Relaxed structures: Sr(001) on C-ended WC(0001) (tungsten carbide structure)

The metal film is strained to fit the substrate, and the learned potential PET-MAD placed it. DFT then relaxed the substrate's upper half and the film's two nearest planes, with the rest of the film rigid.

The strained film alone (24 Sr atoms), relaxed in r2SCAN+rVV10:
24
Lattice="-8.7201 0 0 4.3601 -12.5863 0 0 0 29.4841" pbc="T T F"
Sr -0.199 -11.588 14.821
Sr 0.216 -7.282 14.836
Sr -3.764 -3.118 14.829
Sr -4.525 -11.579 14.87
Sr -4.153 -7.326 14.863
Sr 0.625 -3.064 14.86
Sr -2.106 -9.419 17.862
Sr 2.238 -9.427 17.86
Sr -6.183 -5.232 17.872
Sr -1.803 -5.219 17.86
Sr -6.322 -1.032 17.915
Sr -1.965 -1.036 17.918
Sr -4.137 -11.516 20.921
Sr 0.223 -11.516 20.921
Sr -4.137 -7.321 20.921
Sr 0.223 -7.321 20.921
Sr -4.137 -3.125 20.921
Sr 0.223 -3.125 20.921
Sr -1.957 -9.418 23.954
Sr 2.403 -9.418 23.954
Sr -6.317 -5.223 23.954
Sr -1.957 -5.223 23.954
Sr -6.317 -1.027 23.954
Sr -1.957 -1.027 23.954

The substrate's slab alone (45 C and 45 W atoms), relaxed in r2SCAN+rVV10:
90
Lattice="-8.7201 0 0 4.3601 -12.5863 0 0 0 29.4841" pbc="T T F"
W -2.907 -10.07 5.5
W 0 -10.07 5.5
W 2.907 -10.07 5.5
W -4.36 -7.552 5.5
W -1.453 -7.552 5.5
W 1.453 -7.552 5.5
W -5.814 -5.035 5.5
W -2.907 -5.035 5.5
W 0 -5.035 5.5
W -7.267 -2.518 5.5
W -4.36 -2.518 5.5
W -1.454 -2.518 5.5
W -5.814 0 5.5
W -2.907 0 5.5
W 0 0 5.5
C -4.36 -10.908 6.859
C -1.453 -10.908 6.859
C 1.453 -10.908 6.859
C -2.907 -8.391 6.859
C 0 -8.391 6.859
C 2.906 -8.391 6.859
C -4.36 -5.874 6.859
C -1.453 -5.874 6.859
C 1.453 -5.874 6.859
C -5.814 -3.357 6.859
C -2.907 -3.357 6.859
C 0 -3.357 6.859
C -7.267 -0.839 6.859
C -4.36 -0.839 6.859
C -1.453 -0.839 6.859
W -2.907 -10.069 8.296
W 0 -10.069 8.296
W 2.907 -10.069 8.296
W -4.36 -7.552 8.296
W -1.453 -7.552 8.296
W 1.453 -7.552 8.296
W -5.813 -5.035 8.296
W -2.907 -5.035 8.296
W 0 -5.035 8.296
W -7.267 -2.517 8.296
W -4.36 -2.517 8.296
W -1.453 -2.517 8.296
W -5.813 0 8.296
W -2.907 0 8.296
W 0 0 8.296
C -4.36 -10.909 9.666
C -1.454 -10.909 9.666
C 1.453 -10.909 9.666
C -2.907 -8.392 9.666
C 0 -8.392 9.666
C 2.906 -8.392 9.666
C -4.36 -5.874 9.666
C -1.454 -5.874 9.666
C 1.453 -5.874 9.666
C -5.814 -3.357 9.666
C -2.907 -3.357 9.666
C 0 -3.357 9.666
C -7.267 -0.84 9.666
C -4.36 -0.84 9.666
C -1.454 -0.84 9.666
W -2.906 -10.07 11.188
W 0.001 -10.07 11.188
W 2.908 -10.07 11.188
W -4.359 -7.553 11.188
W -1.452 -7.553 11.188
W 1.454 -7.553 11.188
W -5.812 -5.036 11.188
W -2.906 -5.036 11.188
W 0.001 -5.036 11.188
W -7.266 -2.518 11.188
W -4.359 -2.518 11.188
W -1.452 -2.518 11.188
W -5.812 -0.001 11.188
W -2.906 -0.001 11.188
W 0.001 -0.001 11.188
C -4.358 -10.908 12.275
C -1.452 -10.908 12.275
C 1.455 -10.908 12.275
C -5.812 -8.391 12.275
C -2.905 -8.391 12.275
C 0.002 -8.391 12.275
C -4.358 -5.873 12.275
C -1.452 -5.873 12.275
C 1.455 -5.873 12.275
C -5.812 -3.356 12.275
C -2.905 -3.356 12.275
C 0.002 -3.356 12.275
C -7.265 -0.839 12.275
C -4.358 -0.839 12.275
C -1.452 -0.839 12.275

The strained film alone (24 Sr atoms), relaxed in r2SCAN+rVV10:
24
Lattice="-8.7201 0 0 4.3601 -12.5863 0 0 0 29.4841" pbc="T T F"
Sr -4.293 -11.281 14.555
Sr 0.067 -11.281 14.555
Sr -4.293 -7.085 14.555
Sr 0.067 -7.085 14.555
Sr -4.294 -2.89 14.555
Sr 0.067 -2.89 14.555
Sr -2.109 -9.195 17.565
Sr 2.251 -9.195 17.565
Sr -6.469 -5 17.565
Sr -2.109 -5 17.565
Sr -6.469 -0.804 17.565
Sr -2.109 -0.804 17.565
Sr -4.289 -11.279 20.636
Sr 0.071 -11.279 20.636
Sr -4.289 -7.084 20.636
Sr 0.071 -7.084 20.636
Sr -4.289 -2.889 20.636
Sr 0.071 -2.889 20.636
Sr -2.109 -9.182 23.669
Sr 2.251 -9.182 23.669
Sr -6.469 -4.986 23.669
Sr -2.109 -4.986 23.669
Sr -6.469 -0.791 23.669
Sr -2.109 -0.791 23.669
